Relaxed point defects in Pa2Sc6C7 (C2/m)

Each is one defect in a periodic cell, named by the atoms that it adds and removes. Nearby atoms may have rearranged, and its site needn't be the most stable one. Unless it was free, the lattice is the bulk crystal's, which may come from another functional.

One interstitial He atom (C28HePa8Sc24, net moment 0.4 μB), relaxed in r2SCAN with the lattice free:
61
Lattice="2.0169 -6.8095 -5.6234 1.9996 6.831 -5.6556 7.8802 -0.0365 11.2247" pbc="T T T"
Sc 4.086 0.031 -7.222
Pa 3.994 -3.39 -6.963
Pa 3.983 3.444 -6.978
C 4.962 -1.663 -5.658
C 4.969 1.75 -5.621
Pa 5.954 0.013 -4.302
Sc 3.084 -4.964 -4.07
Sc 5.862 -3.398 -4.051
Sc 3.036 -1.751 -4.123
Sc 3.052 1.798 -4.128
Sc 5.854 3.412 -4.072
Sc 3.057 5.015 -4.101
C 3.95 -6.787 -2.867
C 3.967 0.036 -2.884
C 6.933 1.729 -2.855
C 3.979 -3.362 -2.761
C 6.956 -1.68 -2.834
C 9.924 0.027 -2.803
C 0.998 1.733 -2.796
C 3.971 3.438 -2.779
Sc 2.138 0.02 -1.6
Sc 4.908 -5.176 -1.484
Sc 4.901 -1.601 -1.513
Sc 4.906 1.643 -1.509
Sc 4.892 5.217 -1.528
Pa 7.936 0.008 -1.362
C 8.943 1.715 -0.069
C 5.928 -6.78 -0.024
C 8.943 -1.676 -0.017
C 2.923 -1.642 -0.029
C 5.921 0.042 -0.036
He 11.88 0.009 -0.027
C 2.93 1.721 0.02
Pa 3.936 0.004 1.344
Sc 6.969 -5.183 1.491
Sc 6.974 -1.625 1.494
Sc 6.952 1.635 1.484
Sc 6.97 5.192 1.473
Sc 9.735 -0.006 1.58
C 7.888 -3.386 2.732
C 7.879 3.413 2.718
C 4.936 -1.692 2.815
C 10.87 -1.69 2.761
C 7.89 0.019 2.838
C 4.92 1.723 2.799
C 10.877 1.705 2.757
Sc 6.01 3.407 4.038
Sc 8.802 -4.977 4.063
Sc 6.021 -3.403 4.051
Sc 8.83 -1.781 4.114
Sc 8.819 1.786 4.091
Sc 8.794 4.984 4.054
Pa 5.919 -0.002 4.283
C 9.866 -3.413 5.582
C 6.907 -1.713 5.615
C 6.896 1.733 5.576
C 9.854 3.455 5.564
Pa 7.883 3.406 6.943
Pa 7.889 -3.43 6.959
Sc 7.787 -0.018 7.201
C 8.872 -1.7 8.421
